Relaxed surfaces of GaCuMn2 (P4/mmm)

Miller indices refer to the conventional cell with roughly a = 4.1 Å, c = 3.3 Å. A slab's termination, or an adsorbate's site, needn't be the most stable one. Unless it was free, the lattice is the bulk crystal's, which may come from another functional.

A (001) slab (12 Cu, 12 Ga and 24 Mn atoms), relaxed in r2SCAN with the first 16 atoms held:
48
Lattice="7.8703 0 0 0 7.8703 0 0 0 23.1251" pbc="T T F"
Ga 0 0 10.678
Ga 3.935 0 10.678
Cu 1.968 1.968 10.678
Cu 5.903 1.968 10.678
Ga 0 3.935 10.678
Ga 3.935 3.935 10.678
Cu 1.968 5.903 10.678
Cu 5.903 5.903 10.678
Mn 1.972 0 12.447
Mn 5.898 0 12.447
Mn 0 1.972 12.447
Mn 3.935 1.963 12.447
Mn 1.963 3.935 12.447
Mn 5.907 3.935 12.447
Mn 0 5.898 12.447
Mn 3.935 5.907 12.447
Ga 3.935 0 7.132
Ga 0 3.935 7.132
Ga 0 0 7.183
Ga 3.935 3.935 7.183
Cu 1.968 1.968 7.292
Cu 5.903 1.968 7.292
Cu 1.968 5.903 7.292
Cu 5.903 5.903 7.292
Mn 1.981 0 8.921
Mn 5.89 0 8.921
Mn 0 1.981 8.921
Mn 3.935 1.955 8.921
Mn 1.955 3.935 8.921
Mn 5.916 3.935 8.921
Mn 0 5.89 8.921
Mn 3.935 5.916 8.921
Ga 0 0 14.237
Ga 3.935 0 14.178
Cu 1.968 1.968 14.21
Cu 5.903 1.968 14.21
Ga 0 3.935 14.178
Ga 3.935 3.935 14.237
Cu 1.968 5.903 14.21
Cu 5.903 5.903 14.21
Mn 2.021 0 15.964
Mn 5.85 0 15.964
Mn 3.935 1.915 15.964
Mn 0 2.021 15.964
Mn 1.915 3.935 15.964
Mn 5.956 3.935 15.964
Mn 0 5.85 15.964
Mn 3.935 5.956 15.964
